Relaxed structures from a DFT study of the 180° domain wall on (21-30) in wurtzite Zn0.583Mg0.417O

They can include metastable forms and reference structures, such as a clean host or a free molecule. Learned potentials proposed many of the starting structures, and made any amorphous part.

The alloy with the wall at one place (Mg45O108Zn63), relaxed in r2SCAN+rVV10:
216
Lattice="10.2896 0 -0.002 0 8.5803 -0.0003 -0.0059 3.0524 28.7917" pbc="T T T"
O 2.848 0.229 0.391
Mg 4.843 0.239 0.381
O 7.929 0.239 0.388
Zn 9.969 0.264 0.411
Mg 2.288 2.039 0.741
O 5.345 2.079 0.734
O 0.287 2.066 0.768
Zn 7.385 2.068 0.76
O 2.784 5.768 1.467
Zn 4.819 5.772 1.465
O 7.975 5.761 1.463
Zn 10.006 5.768 1.499
O 0.259 7.618 1.824
Mg 2.232 7.601 1.774
O 5.423 7.599 1.793
Mg 7.385 7.582 1.803
O 2.813 2.7 2.506
Zn 4.793 2.684 2.505
O 7.992 2.694 2.502
Mg 9.959 2.712 2.497
O 0.286 4.525 2.883
Mg 2.256 4.538 2.866
O 5.386 4.531 2.868
Zn 7.369 4.531 2.855
O 2.807 8.201 3.558
Zn 4.785 8.209 3.556
O 7.992 8.204 3.562
Mg 9.957 8.225 3.604
O 0.248 1.483 3.915
Zn 2.234 1.465 3.927
O 5.405 1.462 3.92
Zn 7.385 1.46 3.924
Zn 4.769 5.137 4.644
O 7.989 5.135 4.629
Mg 9.959 5.153 4.632
O 2.795 5.145 4.651
O 0.287 6.981 4.978
Mg 2.258 7 5.001
O 5.382 6.981 4.981
Zn 7.368 6.972 4.967
O 2.827 2.069 5.701
Zn 4.802 2.054 5.696
O 7.966 2.092 5.691
Zn 9.951 2.1 5.683
O 5.393 3.911 6.048
Mg 7.361 3.925 6.035
O 0.265 3.935 6.054
Mg 2.239 3.897 6.056
O 7.974 7.578 6.743
Zn 9.96 7.564 6.75
O 2.829 7.594 6.77
Zn 4.807 7.612 6.759
Zn 2.215 0.847 7.118
Mg 7.406 0.837 7.082
O 0.231 0.851 7.109
O 5.439 0.856 7.115
O 2.804 4.538 7.817
Zn 4.787 4.531 7.819
O 7.986 4.529 7.796
Mg 9.954 4.532 7.819
O 0.279 6.36 8.181
Mg 2.247 6.38 8.189
O 5.375 6.377 8.19
Zn 7.36 6.359 8.165
O 2.848 1.47 8.877
Mg 4.817 1.48 8.865
O 7.96 1.47 8.855
Zn 9.943 1.478 8.891
O 0.254 3.312 9.234
Zn 2.234 3.306 9.247
O 5.392 3.311 9.236
Zn 7.373 3.316 9.221
O 7.971 6.984 9.936
Mg 9.942 6.996 9.916
O 2.842 6.982 9.952
Mg 4.813 6.997 9.974
O 0.256 8.82 10.288
Zn 2.232 8.823 10.292
O 5.393 8.836 10.28
Zn 7.372 8.836 10.284
O 2.853 3.919 11.011
Mg 4.819 3.941 10.999
O 7.952 3.923 11
Zn 9.938 3.906 11.004
Zn 2.202 5.745 11.342
O 0.223 5.769 11.345
O 5.423 5.761 11.357
Mg 7.389 5.767 11.363
O 2.835 9.443 12.06
Zn 4.816 9.428 12.067
O 7.97 9.435 12.059
Zn 9.95 9.458 12.051
O 0.287 2.698 12.417
Mg 2.246 2.693 12.411
O 5.378 2.702 12.415
Zn 7.366 2.685 12.426
O 2.802 6.361 13.133
Zn 4.788 6.367 13.125
O 8.001 6.37 13.118
Mg 9.965 6.372 13.132
Zn 2.252 8.215 13.445
O 0.212 8.214 13.467
O 5.411 8.191 13.451
Mg 7.415 8.19 13.458
O 2.795 3.31 14.179
Zn 4.835 3.344 14.179
O 7.968 3.31 14.172
Mg 9.967 3.304 14.162
O 0.188 5.134 14.539
Zn 2.236 5.126 14.549
Mg 7.422 5.137 14.513
O 5.423 5.155 14.531
O 2.323 8.822 15.313
Zn 5.434 8.81 15.318
O 7.466 8.809 15.311
Zn 0.281 8.854 15.331
Zn 2.883 2.055 15.694
O 4.927 2.074 15.681
Mg 7.988 2.051 15.675
O 9.992 2.079 15.689
Mg 0.263 5.757 16.387
O 2.267 5.771 16.398
Zn 5.475 5.777 16.401
O 7.515 5.757 16.379
Mg 2.891 7.584 16.705
O 4.853 7.594 16.727
Zn 8.06 7.61 16.726
O 10.046 7.604 16.743
Mg 0.308 2.695 17.432
O 2.28 2.696 17.433
O 7.456 2.698 17.44
Zn 5.479 2.71 17.458
Zn 2.891 4.536 17.775
O 4.871 4.545 17.787
Zn 8.058 4.532 17.809
O 10.037 4.531 17.809
Mg 0.335 8.229 18.513
O 2.31 8.21 18.48
Mg 5.476 8.219 18.477
O 7.442 8.208 18.506
O 4.881 10.048 18.855
Zn 8.057 10.046 18.852
Zn 2.903 10.058 18.856
O 10.033 10.055 18.854
Zn 5.479 5.146 19.565
Mg 0.319 5.158 19.577
O 2.289 5.151 19.555
O 7.46 5.159 19.575
Zn 2.923 6.984 19.901
O 4.909 6.998 19.904
Mg 8.046 6.998 19.925
O 10.01 6.992 19.901
O 7.466 10.648 20.638
Mg 0.297 10.666 20.622
O 2.268 10.66 20.614
Zn 5.481 10.65 20.634
Zn 2.899 3.91 20.952
O 4.88 3.916 20.972
Zn 8.039 3.918 20.985
O 10.017 3.92 20.97
Zn 0.347 7.591 21.664
O 2.336 7.594 21.683
Mg 5.462 7.593 21.69
O 7.428 7.596 21.683
Mg 2.892 9.45 22.015
O 4.859 9.425 22.04
O 10.051 9.438 22.049
Zn 8.072 9.412 22.059
Zn 0.317 4.526 22.738
O 2.299 4.52 22.728
Zn 5.458 4.541 22.756
O 7.44 4.54 22.751
Mg 2.882 6.346 23.1
O 4.85 6.377 23.097
Zn 8.056 6.379 23.09
O 10.038 6.376 23.101
O 2.296 10.024 23.798
Mg 5.476 10.045 23.791
O 7.449 10.047 23.818
Mg 0.325 10.054 23.825
Zn 2.899 3.286 24.133
O 4.881 3.295 24.155
Zn 8.049 3.316 24.161
O 10.02 3.306 24.163
O 2.273 6.989 24.847
Mg 0.309 6.972 24.883
Zn 5.473 6.995 24.864
O 7.465 6.982 24.871
Mg 2.898 8.809 25.219
O 4.87 8.837 25.218
Zn 8.065 8.825 25.237
O 10.04 8.816 25.224
Zn 0.336 3.929 25.928
O 2.314 3.925 25.911
Mg 5.445 3.929 25.922
O 7.416 3.917 25.927
Zn 8.033 5.743 26.304
Zn 2.902 5.776 26.259
O 4.884 5.765 26.283
O 10.007 5.753 26.291
Zn 0.343 9.432 27.001
O 2.322 9.433 26.984
Mg 5.461 9.445 27
O 7.433 9.428 27.004
Mg 2.862 11.271 27.319
O 4.867 11.272 27.307
Zn 8.025 11.265 27.303
O 10.058 11.272 27.338
Zn 0.315 6.36 28.04
O 2.359 6.362 28.047
Mg 5.418 6.412 28.048
O 7.419 6.387 28.043
Mg 2.844 8.205 28.405
O 4.843 8.224 28.385
Zn 8.038 8.188 28.393
O 10.078 8.196 28.415

The alloy with the wall at one place (Mg45O108Zn63), relaxed in r2SCAN+rVV10:
216
Lattice="10.2896 0 -0.0014 0 8.5803 -0.0003 -0.0043 3.0523 28.7924" pbc="T T T"
O 7.937 0.237 0.388
Zn 9.979 0.245 0.394
O 2.824 0.253 0.374
Zn 4.854 0.269 0.397
Zn 2.246 2.063 0.729
O 0.197 2.083 0.75
O 5.423 2.081 0.764
Mg 7.419 2.058 0.771
O 2.809 5.776 1.44
Zn 4.847 5.765 1.475
O 7.966 5.766 1.474
Mg 9.973 5.78 1.458
O 0.283 7.604 1.802
Mg 2.244 7.611 1.774
O 5.384 7.607 1.809
Zn 7.375 7.596 1.798
O 2.813 2.701 2.491
Zn 4.792 2.709 2.505
O 8.008 2.705 2.514
Mg 9.976 2.711 2.521
Zn 2.226 4.548 2.844
O 5.406 4.536 2.875
Zn 7.392 4.534 2.883
O 0.251 4.551 2.865
O 2.834 8.214 3.55
Mg 4.802 8.22 3.576
O 7.983 8.219 3.577
Mg 9.956 8.242 3.554
O 0.247 1.485 3.936
Zn 2.222 1.47 3.92
O 5.398 1.474 3.915
Zn 7.378 1.487 3.924
O 2.81 5.165 4.627
Zn 4.791 5.173 4.637
O 8.014 5.16 4.642
Mg 9.986 5.152 4.647
O 0.231 7.008 4.976
Zn 2.215 7.021 4.996
O 5.423 7.002 4.974
Mg 7.388 6.981 4.976
O 2.821 2.078 5.689
Zn 4.806 2.1 5.678
O 7.994 2.085 5.7
Mg 9.965 2.075 5.711
O 0.258 3.914 6.049
Zn 2.236 3.919 6.045
O 5.407 3.934 6.037
Zn 7.386 3.926 6.031
Mg 4.816 7.589 6.735
O 2.85 7.602 6.76
O 7.952 7.603 6.752
Zn 9.943 7.613 6.767
O 0.274 0.867 7.129
Mg 2.241 0.853 7.108
O 5.372 0.855 7.1
Zn 7.352 0.868 7.104
O 2.838 4.529 7.809
Zn 4.817 4.527 7.819
O 7.978 4.544 7.812
Zn 9.963 4.55 7.814
O 0.277 6.384 8.175
Mg 2.245 6.358 8.151
O 5.384 6.381 8.17
Zn 7.365 6.378 8.181
O 2.836 1.457 8.877
Mg 4.808 1.484 8.863
O 7.974 1.466 8.879
Mg 9.946 1.468 8.892
O 0.249 3.307 9.231
Zn 2.233 3.304 9.227
O 5.404 3.306 9.231
Zn 7.375 3.311 9.212
O 2.799 6.99 9.923
Zn 4.785 6.989 9.948
O 7.997 6.993 9.937
Mg 9.962 6.988 9.939
O 0.273 8.819 10.287
Mg 2.246 8.832 10.315
O 5.367 8.841 10.294
Zn 7.34 8.812 10.279
O 2.854 3.924 10.99
Mg 4.821 3.947 10.984
O 7.966 3.928 10.995
Zn 9.951 3.924 11.007
Zn 7.367 5.774 11.339
O 0.259 5.761 11.35
Zn 2.247 5.756 11.368
O 5.397 5.772 11.362
O 2.852 9.439 12.07
O 7.952 9.438 12.059
Zn 9.937 9.435 12.051
Mg 4.818 9.452 12.084
O 0.267 2.68 12.386
Mg 2.269 2.689 12.385
O 5.341 2.716 12.401
Zn 7.379 2.699 12.385
O 2.841 6.39 13.118
Mg 4.845 6.397 13.127
O 7.935 6.374 13.116
Zn 9.977 6.395 13.098
O 0.256 8.213 13.461
Mg 2.259 8.207 13.464
O 5.365 8.223 13.486
Zn 7.401 8.201 13.475
Zn 0.318 3.299 14.25
O 2.36 3.292 14.243
Mg 5.44 3.316 14.265
O 7.432 3.289 14.263
Mg 2.86 5.123 14.617
O 4.864 5.129 14.616
Zn 8.021 5.095 14.608
O 10.059 5.128 14.603
Zn 0.305 8.835 15.335
O 2.336 8.814 15.328
O 7.47 8.831 15.328
Zn 5.437 8.823 15.36
Mg 8.054 2.072 15.643
Mg 2.892 2.067 15.66
O 4.864 2.083 15.67
O 10.017 2.092 15.67
Mg 0.305 5.759 16.37
O 2.269 5.761 16.365
Zn 5.479 5.753 16.354
O 7.465 5.75 16.368
Mg 2.881 7.583 16.738
O 4.853 7.578 16.742
Zn 8.054 7.598 16.708
O 10.037 7.595 16.732
Mg 0.318 2.708 17.448
O 2.281 2.676 17.425
Zn 5.491 2.682 17.443
O 7.472 2.681 17.421
Zn 2.883 4.515 17.766
O 4.872 4.523 17.778
Zn 8.039 4.526 17.809
O 10.018 4.537 17.782
Mg 0.322 8.202 18.509
O 2.292 8.203 18.507
Zn 5.495 8.204 18.494
O 7.47 8.197 18.495
Mg 2.884 10.047 18.842
O 4.856 10.035 18.843
O 10.042 10.045 18.846
Zn 8.057 10.042 18.855
O 2.307 5.143 19.549
Zn 5.471 5.133 19.544
Zn 0.324 5.141 19.561
O 7.448 5.135 19.571
Mg 2.905 6.975 19.91
O 4.88 6.98 19.917
Mg 8.035 6.966 19.907
O 10.004 6.983 19.913
O 2.311 10.641 20.62
Zn 5.472 10.631 20.61
O 7.452 10.648 20.621
Zn 0.329 10.664 20.63
Zn 2.9 3.899 20.948
O 4.886 3.904 20.967
Mg 8.035 3.903 20.974
O 10.001 3.918 20.979
Mg 0.312 7.575 21.68
O 2.28 7.603 21.661
Zn 5.489 7.606 21.689
O 7.472 7.584 21.681
Mg 2.891 9.427 22.041
O 4.859 9.435 22.05
Zn 8.062 9.431 22.04
O 10.047 9.421 22.048
Zn 0.34 4.53 22.75
O 2.322 4.532 22.733
Mg 5.441 4.545 22.732
O 7.41 4.524 22.722
Zn 8.037 6.344 23.121
Zn 2.896 6.394 23.073
O 4.876 6.376 23.1
O 10.018 6.365 23.098
Mg 0.323 10.048 23.818
O 2.294 10.041 23.804
O 7.447 10.042 23.81
Mg 5.477 10.061 23.803
O 4.876 3.311 24.142
Zn 8.04 3.321 24.138
Zn 2.9 3.296 24.161
O 10.018 3.3 24.15
Zn 0.336 6.996 24.859
O 2.325 6.979 24.869
Mg 5.45 6.977 24.871
O 7.415 6.985 24.868
Zn 2.917 8.829 25.223
O 4.896 8.823 25.209
Mg 8.048 8.805 25.211
O 10.013 8.829 25.225
Zn 0.308 3.91 25.934
O 2.293 3.913 25.926
Zn 5.464 3.931 25.912
O 7.44 3.921 25.916
Mg 2.875 5.742 26.291
O 4.838 5.758 26.281
Zn 8.051 5.753 26.263
O 10.035 5.759 26.273
Mg 0.315 9.423 27.009
O 2.286 9.422 26.998
Zn 5.489 9.433 26.985
O 7.468 9.428 26.977
Zn 2.881 11.251 27.303
O 4.921 11.27 27.327
Mg 7.993 11.27 27.324
O 9.996 11.251 27.316
Mg 0.26 6.396 28.048
O 2.261 6.382 28.021
Zn 5.467 6.359 28.018
O 7.507 6.354 28.05
Zn 2.89 8.172 28.383
O 4.933 8.192 28.401
Mg 7.979 8.202 28.401
O 9.984 8.212 28.396

The alloy with the wall at one place (Mg45O108Zn63), relaxed in r2SCAN+rVV10:
216
Lattice="10.2896 0 0 0 8.5803 0 -0.0084 3.0512 28.7925" pbc="T T T"
O 7.938 0.237 0.389
Zn 9.98 0.245 0.395
O 2.825 0.253 0.374
Zn 4.855 0.269 0.396
O 0.197 2.083 0.75
Zn 2.247 2.063 0.728
O 5.424 2.081 0.764
Mg 7.42 2.058 0.771
O 2.81 5.775 1.442
Zn 4.848 5.765 1.477
O 7.966 5.765 1.476
Mg 9.973 5.78 1.461
O 0.284 7.604 1.802
Mg 2.244 7.61 1.773
O 5.384 7.607 1.809
Zn 7.375 7.596 1.798
O 2.813 2.702 2.49
Zn 4.793 2.709 2.505
O 8.008 2.705 2.515
Mg 9.977 2.712 2.521
Zn 2.226 4.548 2.845
O 5.407 4.536 2.878
Zn 7.392 4.534 2.885
O 0.251 4.551 2.867
O 2.834 8.215 3.549
Mg 4.803 8.22 3.576
O 7.983 8.219 3.577
Mg 9.956 8.242 3.554
O 0.247 1.486 3.935
Zn 2.222 1.471 3.919
O 5.398 1.474 3.915
Zn 7.377 1.488 3.924
O 2.81 5.164 4.629
Zn 4.792 5.173 4.64
O 8.014 5.159 4.646
Mg 9.985 5.151 4.651
O 0.231 7.007 4.975
Zn 2.215 7.02 4.992
O 5.423 7.002 4.973
Mg 7.387 6.981 4.975
O 2.821 2.079 5.687
Zn 4.806 2.102 5.678
O 7.994 2.086 5.7
Mg 9.965 2.076 5.711
Zn 2.236 3.918 6.048
O 5.406 3.935 6.043
Zn 7.386 3.926 6.036
O 0.258 3.915 6.053
Mg 4.816 7.59 6.734
O 2.851 7.601 6.756
O 7.952 7.602 6.752
Zn 9.943 7.612 6.766
O 0.274 0.866 7.124
Mg 2.241 0.852 7.103
O 5.372 0.855 7.098
Zn 7.352 0.868 7.103
O 2.837 4.528 7.814
Zn 4.818 4.526 7.827
O 7.978 4.542 7.819
Zn 9.964 4.55 7.822
Mg 2.244 6.359 8.144
O 0.277 6.386 8.174
O 5.383 6.382 8.167
Zn 7.362 6.377 8.177
O 2.834 1.453 8.872
Mg 4.806 1.484 8.861
O 7.976 1.465 8.877
Mg 9.947 1.469 8.884
O 0.25 3.303 9.236
Zn 2.233 3.296 9.227
O 5.402 3.304 9.239
Zn 7.373 3.307 9.218
O 2.803 6.995 9.915
O 7.997 6.995 9.934
Mg 9.96 6.988 9.943
Zn 4.792 6.988 9.954
O 0.276 8.82 10.28
Mg 2.248 8.834 10.318
O 5.374 8.841 10.287
Zn 7.346 8.815 10.285
O 2.859 3.915 10.992
Mg 4.825 3.949 10.998
O 7.964 3.922 11.004
Zn 9.95 3.929 11.014
Zn 2.277 5.743 11.317
O 0.237 5.756 11.332
Zn 7.402 5.768 11.319
O 5.378 5.774 11.355
O 2.849 9.458 12.049
Zn 9.969 9.464 12.017
O 7.928 9.439 12.057
Mg 4.853 9.46 12.07
O 0.272 2.689 12.398
Mg 2.272 2.69 12.398
O 5.349 2.719 12.416
Zn 7.388 2.693 12.407
Zn 0.312 6.364 13.19
O 2.35 6.362 13.186
Mg 5.452 6.39 13.218
O 7.449 6.366 13.2
Mg 2.858 8.201 13.546
O 10.068 8.204 13.539
O 4.866 8.197 13.561
Zn 8.034 8.169 13.571
Zn 0.325 3.292 14.271
O 2.365 3.294 14.257
Mg 5.445 3.318 14.28
O 7.44 3.299 14.277
Mg 2.89 5.133 14.602
O 4.856 5.145 14.596
Zn 8.062 5.119 14.57
O 10.042 5.133 14.599
Zn 0.349 8.831 15.312
O 2.323 8.815 15.321
Zn 5.466 8.81 15.312
O 7.451 8.826 15.308
Mg 2.899 2.072 15.673
O 4.872 2.075 15.673
Mg 8.053 2.073 15.65
O 10.018 2.086 15.679
Mg 0.309 5.759 16.375
O 2.276 5.759 16.36
Zn 5.486 5.755 16.358
O 7.471 5.751 16.358
Mg 2.886 7.582 16.745
O 4.86 7.582 16.734
Zn 8.059 7.596 16.712
O 10.042 7.598 16.73
O 2.282 2.673 17.433
Zn 5.494 2.674 17.446
O 7.475 2.677 17.427
Mg 0.318 2.704 17.454
Zn 2.885 4.515 17.764
O 4.875 4.52 17.771
Zn 8.038 4.528 17.8
O 10.02 4.535 17.783
Mg 0.322 8.201 18.507
O 2.293 8.203 18.507
Zn 5.495 8.204 18.486
O 7.472 8.199 18.493
O 4.857 10.033 18.848
Mg 2.886 10.046 18.85
Zn 8.06 10.041 18.862
O 10.044 10.043 18.855
O 2.309 5.142 19.548
Zn 5.472 5.131 19.539
Zn 0.325 5.14 19.561
O 7.45 5.134 19.567
Mg 2.907 6.974 19.911
O 4.882 6.979 19.913
Mg 8.035 6.966 19.905
O 10.005 6.982 19.913
O 2.312 10.641 20.625
Zn 5.474 10.631 20.614
O 7.453 10.648 20.625
Zn 0.331 10.664 20.635
Zn 2.901 3.9 20.948
O 4.887 3.905 20.965
Mg 8.036 3.904 20.972
O 10.002 3.918 20.981
Mg 0.312 7.575 21.679
O 2.28 7.602 21.661
Zn 5.49 7.605 21.686
O 7.473 7.584 21.679
Mg 2.892 9.425 22.045
Zn 8.063 9.429 22.043
O 4.859 9.433 22.052
O 10.048 9.42 22.052
O 2.323 4.532 22.733
Mg 5.442 4.545 22.731
O 7.411 4.524 22.721
Zn 0.34 4.53 22.75
Zn 8.037 6.344 23.12
Zn 2.897 6.393 23.073
O 4.877 6.376 23.099
O 10.018 6.365 23.1
Mg 0.324 10.047 23.82
O 2.294 10.04 23.807
O 7.448 10.041 23.812
Mg 5.478 10.061 23.805
O 4.877 3.311 24.141
Zn 8.04 3.321 24.138
Zn 2.9 3.296 24.161
O 10.019 3.3 24.152
Zn 0.337 6.995 24.859
O 2.326 6.979 24.87
Mg 5.45 6.976 24.87
O 7.415 6.985 24.868
Zn 2.917 8.829 25.225
O 4.897 8.822 25.211
Mg 8.048 8.804 25.213
O 10.014 8.828 25.229
Zn 0.308 3.909 25.934
O 2.294 3.913 25.927
Zn 5.464 3.931 25.911
O 7.441 3.921 25.916
Mg 2.875 5.742 26.291
O 4.838 5.758 26.281
Zn 8.052 5.753 26.263
O 10.036 5.759 26.274
Mg 0.316 9.423 27.011
O 2.287 9.421 27
Zn 5.489 9.432 26.986
O 7.468 9.427 26.979
Zn 2.883 11.251 27.303
O 4.922 11.269 27.327
Mg 7.993 11.27 27.324
O 9.996 11.251 27.317
Mg 0.26 6.396 28.047
O 2.26 6.382 28.021
Zn 5.468 6.358 28.018
O 7.508 6.353 28.05
Zn 2.891 8.171 28.384
O 4.934 8.192 28.403
Mg 7.979 8.201 28.402
O 9.984 8.212 28.4

The alloy with the wall at one place (Mg45O108Zn63), relaxed in r2SCAN+rVV10:
216
Lattice="10.2896 0 0 0 8.5803 0 -0.0084 3.0512 28.7925" pbc="T T T"
O 7.939 0.237 0.391
Zn 9.982 0.244 0.399
O 2.826 0.253 0.378
Zn 4.857 0.269 0.4
Zn 2.248 2.064 0.731
O 0.199 2.083 0.751
O 5.426 2.081 0.765
Mg 7.421 2.058 0.772
O 2.811 5.776 1.444
Zn 4.849 5.766 1.478
O 7.969 5.766 1.477
Mg 9.975 5.78 1.463
O 0.286 7.604 1.806
Mg 2.247 7.611 1.778
O 5.386 7.607 1.812
Zn 7.377 7.597 1.801
O 2.815 2.702 2.492
Zn 4.795 2.709 2.506
O 8.011 2.705 2.515
Mg 9.979 2.712 2.524
Zn 2.229 4.549 2.849
O 5.409 4.536 2.878
Zn 7.394 4.534 2.885
O 0.254 4.551 2.869
O 2.836 8.215 3.554
Mg 4.805 8.22 3.579
O 7.986 8.219 3.579
Mg 9.959 8.242 3.559
O 0.25 1.486 3.937
Zn 2.224 1.471 3.922
O 5.401 1.474 3.915
Zn 7.38 1.488 3.924
O 2.813 5.165 4.632
Zn 4.794 5.173 4.639
O 8.018 5.16 4.644
Mg 9.989 5.152 4.652
O 0.234 7.008 4.98
Zn 2.218 7.02 5.001
O 5.426 7.001 4.977
Mg 7.391 6.981 4.978
O 2.824 2.08 5.691
Zn 4.808 2.101 5.677
O 7.998 2.087 5.699
Mg 9.968 2.076 5.714
O 5.41 3.935 6.04
Zn 7.389 3.927 6.033
O 0.261 3.915 6.054
Zn 2.24 3.92 6.052
Mg 4.819 7.588 6.737
O 2.853 7.601 6.766
O 7.956 7.602 6.753
Zn 9.947 7.612 6.772
O 0.277 0.867 7.128
Mg 2.244 0.854 7.107
O 5.376 0.854 7.096
Zn 7.356 0.868 7.1
O 2.84 4.529 7.818
Zn 4.82 4.528 7.821
O 7.982 4.545 7.812
Zn 9.967 4.552 7.821
O 0.281 6.386 8.182
Mg 2.248 6.359 8.159
O 5.387 6.382 8.174
Zn 7.369 6.378 8.182
O 2.84 1.457 8.876
Mg 4.812 1.485 8.857
O 7.977 1.469 8.873
Mg 9.948 1.468 8.891
O 0.255 3.305 9.235
Zn 2.239 3.302 9.238
O 5.407 3.306 9.232
Zn 7.38 3.313 9.214
O 2.803 6.992 9.934
O 7.999 6.994 9.939
Zn 4.79 6.988 9.954
Mg 9.966 6.988 9.95
O 0.277 8.824 10.285
Mg 2.249 8.839 10.315
O 5.371 8.843 10.287
Zn 7.345 8.816 10.273
O 2.853 3.914 11.007
Mg 4.822 3.946 10.982
O 7.971 3.929 10.993
Zn 9.955 3.926 11.006
Zn 7.366 5.773 11.335
O 0.262 5.76 11.357
Zn 2.248 5.752 11.368
O 5.396 5.772 11.371
O 7.959 9.44 12.048
O 2.853 9.443 12.071
Mg 4.821 9.448 12.073
Zn 9.943 9.43 12.05
O 0.279 2.686 12.413
Mg 2.253 2.693 12.431
O 5.377 2.712 12.403
Zn 7.353 2.702 12.398
O 2.852 6.371 13.144
Mg 4.818 6.388 13.144
O 7.972 6.374 13.117
Zn 9.955 6.368 13.134
O 0.258 8.205 13.453
Mg 2.262 8.204 13.458
O 5.365 8.218 13.471
Zn 7.402 8.207 13.456
Zn 9.946 3.326 14.142
O 2.868 3.314 14.174
Mg 4.873 3.326 14.188
O 7.903 3.301 14.176
O 0.252 5.128 14.524
Mg 2.261 5.116 14.523
Zn 7.407 5.142 14.516
O 5.376 5.161 14.545
Zn 0.301 8.845 15.319
O 2.338 8.817 15.318
Zn 5.436 8.81 15.346
O 7.465 8.815 15.316
Mg 2.893 2.059 15.675
O 4.907 2.066 15.691
Mg 8.012 2.051 15.677
O 10.009 2.082 15.682
Mg 0.266 5.757 16.383
O 2.271 5.759 16.38
Zn 5.466 5.764 16.412
O 7.508 5.751 16.387
Mg 2.875 7.577 16.727
O 4.847 7.581 16.744
Zn 8.061 7.599 16.706
O 10.043 7.602 16.727
Mg 0.317 2.703 17.44
O 2.28 2.674 17.424
O 7.467 2.68 17.442
Zn 5.49 2.68 17.456
Zn 2.875 4.518 17.761
O 4.867 4.519 17.789
Zn 8.042 4.522 17.817
O 10.02 4.527 17.792
Mg 0.326 8.203 18.505
O 2.296 8.203 18.501
Zn 5.494 8.211 18.497
O 7.47 8.2 18.495
Mg 2.881 10.047 18.846
O 4.853 10.035 18.855
Zn 8.064 10.039 18.869
O 10.047 10.044 18.851
Zn 0.329 5.139 19.566
O 2.31 5.141 19.554
Zn 5.472 5.132 19.556
O 7.448 5.134 19.579
Mg 2.906 6.975 19.906
O 4.881 6.981 19.916
Mg 8.036 6.967 19.905
O 10.006 6.983 19.911
O 2.312 10.641 20.624
Zn 5.474 10.63 20.619
O 7.453 10.648 20.63
Zn 0.331 10.664 20.634
Zn 2.9 3.899 20.953
O 4.887 3.903 20.975
Mg 8.037 3.903 20.981
O 10.003 3.918 20.986
Mg 0.313 7.575 21.678
O 2.281 7.602 21.659
Zn 5.491 7.605 21.69
O 7.474 7.584 21.681
Mg 2.893 9.425 22.044
Zn 8.064 9.429 22.047
O 4.86 9.433 22.056
O 10.049 9.42 22.052
O 2.324 4.531 22.738
Mg 5.443 4.544 22.739
O 7.412 4.524 22.728
Zn 0.342 4.53 22.755
Zn 8.039 6.345 23.122
Zn 2.897 6.394 23.073
O 4.878 6.376 23.102
O 10.02 6.365 23.1
Mg 0.325 10.047 23.821
O 2.296 10.04 23.807
O 7.449 10.041 23.815
Mg 5.479 10.06 23.809
O 4.878 3.31 24.147
Zn 8.042 3.32 24.143
Zn 2.901 3.295 24.165
O 10.02 3.299 24.155
Zn 0.339 6.996 24.86
O 2.327 6.979 24.87
Mg 5.452 6.977 24.873
O 7.417 6.985 24.87
Zn 2.918 8.829 25.227
O 4.898 8.822 25.214
Mg 8.05 8.804 25.216
O 10.015 8.828 25.23
Zn 0.31 3.909 25.937
O 2.295 3.913 25.93
Zn 5.466 3.931 25.917
O 7.442 3.921 25.92
Mg 2.877 5.742 26.293
O 4.84 5.758 26.283
Zn 8.054 5.753 26.265
O 10.037 5.759 26.276
Mg 0.318 9.423 27.012
O 2.288 9.422 27.001
Zn 5.491 9.432 26.989
O 7.47 9.428 26.981
Zn 2.884 11.251 27.307
O 4.923 11.269 27.331
Mg 7.995 11.27 27.327
O 9.998 11.251 27.32
Mg 0.262 6.396 28.049
O 2.262 6.383 28.023
Zn 5.469 6.359 28.02
O 7.509 6.354 28.052
Zn 2.891 8.172 28.387
O 4.934 8.192 28.404
Mg 7.981 8.202 28.404
O 9.986 8.212 28.401
